Relaxed structures: CuGa2 with Pd on 1 of 7 Cu sites and Pb on 3 of 14 Ga sites

The cell and atoms relaxed within their starting symmetry. The learned potential PET-MAD chose the sites of any additives.

The crystal (Cu6Ga11Pb3Pd), relaxed in r2SCAN:
21
Lattice="6.3761 0.0276 -0.2254 1.3046 7.0702 -0.2688 2.3018 1.937 8.1744" pbc="T T T"
Pb 7.179 4.861 0.157
Pb 4.512 1.516 0.288
Pd 4.907 6.134 1.32
Pb 1.455 0.926 1.598
Ga 4.247 3.844 1.936
Cu 2.445 5.524 2.633
Ga 6.864 7.141 2.787
Ga 1.763 3.251 3.192
Cu 6.232 4.836 3.5
Ga 5.626 2.436 3.876
Ga 4.384 6.552 3.862
Cu 3.815 4.192 4.49
Ga 8.164 5.804 4.882
Ga 2.985 1.797 4.984
Cu 7.34 3.466 5.556
Ga 8.138 8.149 5.808
Ga 5.571 5.25 6.097
Cu 4.903 2.735 6.367
Ga 3.072 4.38 6.994
Ga 5.933 7.511 7.278
Cu 2.591 1.979 7.374
